Relaxed surfaces of TlK2Bi2F10 (P4/mbm)

Miller indices refer to the conventional cell with roughly a = 5.6 Å, c = 30.2 Å. A slab's termination, or an adsorbate's site, needn't be the most stable one. Unless it was free, the lattice is the bulk crystal's, which may come from another functional.

A (001) slab (8 Bi, 40 F, 8 K and 4 Tl atoms), relaxed in r2SCAN with the first 46 atoms held:
60
Lattice="5.6806 0 0 0 5.6806 0 0 0 46.3322" pbc="T T F"
F 1.42 1.42 12.383
F 4.26 1.42 12.383
F 1.42 4.26 12.383
F 4.26 4.26 12.383
K 2.84 0 14.151
K 0 2.84 14.151
F 1.42 1.42 15.92
F 4.26 1.42 15.92
F 1.42 4.261 15.92
F 4.261 4.26 15.92
Bi 0 0 17.226
Bi 2.84 2.84 17.226
F 1.42 1.42 18.525
F 4.261 1.42 18.525
F 1.42 4.26 18.525
F 4.26 4.261 18.525
K 2.84 0 20.249
K 0 2.84 20.249
F 0 0 21.064
F 2.84 2.84 21.064
Tl 0 0 23.166
F 1.974 0.867 23.166
F 4.814 1.974 23.166
Tl 2.84 2.84 23.166
F 0.867 3.707 23.166
F 3.707 4.814 23.166
F 0 0 25.268
F 2.84 2.84 25.268
K 2.84 0 26.083
K 0 2.84 26.083
F 1.42 1.42 27.808
F 4.261 1.42 27.808
F 1.42 4.26 27.808
F 4.26 4.261 27.808
Bi 0 0 29.106
Bi 2.84 2.84 29.106
F 1.42 1.42 30.413
F 4.26 1.42 30.413
F 1.42 4.261 30.413
F 4.261 4.26 30.413
K 2.84 0 32.181
K 0 2.84 32.181
F 1.42 1.42 33.949
F 4.26 1.42 33.949
F 1.42 4.26 33.949
F 4.26 4.26 33.949
Tl 2.84 0 8.148
F 1.463 1.377 9.778
F 4.217 1.377 9.778
F 1.463 4.304 9.778
F 4.217 4.304 9.778
Bi 0 0 11.078
Bi 2.84 2.84 11.078
Bi 0 0 35.255
Bi 2.84 2.84 35.255
F 1.377 1.463 36.555
F 4.304 1.463 36.555
F 1.377 4.217 36.555
F 4.304 4.217 36.555
Tl 0 2.84 38.184

A (001) slab (8 Bi, 40 F, 8 K and 4 Tl atoms), relaxed in r2SCAN with the first 40 atoms held:
60
Lattice="5.6806 0 0 0 5.6806 0 0 0 44.2302" pbc="T T F"
F 1.42 1.42 12.422
F 4.261 1.42 12.422
F 1.42 4.26 12.422
F 4.26 4.261 12.422
Bi 0 0 13.72
Bi 2.84 2.84 13.72
F 1.42 1.42 15.026
F 4.26 1.42 15.026
F 1.42 4.261 15.026
F 4.261 4.26 15.026
K 2.84 0 16.795
K 0 2.84 16.795
F 1.42 1.42 18.563
F 4.26 1.42 18.563
F 1.42 4.26 18.563
F 4.26 4.26 18.563
Bi 0 0 19.867
Bi 2.84 2.84 19.867
F 1.42 1.42 21.172
F 4.26 1.42 21.172
F 1.42 4.26 21.172
F 4.26 4.26 21.172
Tl 2.84 0 23.166
Tl 0 2.84 23.166
F 1.42 1.42 25.16
F 4.26 1.42 25.16
F 1.42 4.26 25.16
F 4.26 4.26 25.16
Bi 0 0 26.465
Bi 2.84 2.84 26.465
F 1.42 1.42 27.769
F 4.26 1.42 27.769
F 1.42 4.26 27.769
F 4.26 4.26 27.769
K 2.84 0 29.537
K 0 2.84 29.537
F 1.42 1.42 31.306
F 4.26 1.42 31.306
F 1.42 4.261 31.306
F 4.261 4.26 31.306
F 1.909 0.931 7.143
F 4.75 1.909 7.143
F 0.931 3.771 7.143
F 3.771 4.75 7.143
Tl 0 0 7.585
Tl 2.84 2.84 7.585
F 0 0 9.748
F 2.84 2.84 9.748
K 2.84 0 10.717
K 0 2.84 10.717
Bi 0 0 32.666
Bi 2.84 2.84 32.666
F 1.421 1.419 33.8
F 4.261 1.421 33.8
F 1.419 4.26 33.8
F 4.26 4.261 33.8
F 0 0 35.75
K 2.84 0 35.653
K 0 2.84 35.653
F 2.84 2.84 35.75

A (001) slab (8 Bi, 40 F, 8 K and 4 Tl atoms), relaxed in r2SCAN with the first 40 atoms held:
60
Lattice="5.6806 0 0 0 5.6806 0 0 0 44.2302" pbc="T T F"
F 1.42 1.42 12.422
F 4.261 1.42 12.422
F 1.42 4.26 12.422
F 4.26 4.261 12.422
Bi 0 0 13.72
Bi 2.84 2.84 13.72
F 1.42 1.42 15.026
F 4.26 1.42 15.026
F 1.42 4.261 15.026
F 4.261 4.26 15.026
K 2.84 0 16.795
K 0 2.84 16.795
F 1.42 1.42 18.563
F 4.26 1.42 18.563
F 1.42 4.26 18.563
F 4.26 4.26 18.563
Bi 0 0 19.867
Bi 2.84 2.84 19.867
F 1.42 1.42 21.172
F 4.26 1.42 21.172
F 1.42 4.26 21.172
F 4.26 4.26 21.172
Tl 2.84 0 23.166
Tl 0 2.84 23.166
F 1.42 1.42 25.16
F 4.26 1.42 25.16
F 1.42 4.26 25.16
F 4.26 4.26 25.16
Bi 0 0 26.465
Bi 2.84 2.84 26.465
F 1.42 1.42 27.769
F 4.26 1.42 27.769
F 1.42 4.26 27.769
F 4.26 4.26 27.769
K 2.84 0 29.537
K 0 2.84 29.537
F 1.42 1.42 31.306
F 4.26 1.42 31.306
F 1.42 4.261 31.306
F 4.261 4.26 31.306
F 1.909 0.931 7.134
F 4.749 1.909 7.134
F 0.931 3.772 7.134
F 3.772 4.749 7.134
Tl 0 0 7.576
Tl 2.84 2.84 7.576
F 0 0 9.737
F 2.84 2.84 9.737
K 2.84 0 10.717
K 0 2.84 10.717
Bi 0 0 32.66
Bi 2.84 2.84 32.66
F 1.424 1.417 33.81
F 4.264 1.424 33.81
F 1.417 4.257 33.81
F 4.257 4.264 33.81
K 2.84 0 35.682
K 0 2.84 35.682
F 0 0 35.851
F 2.84 2.84 35.851
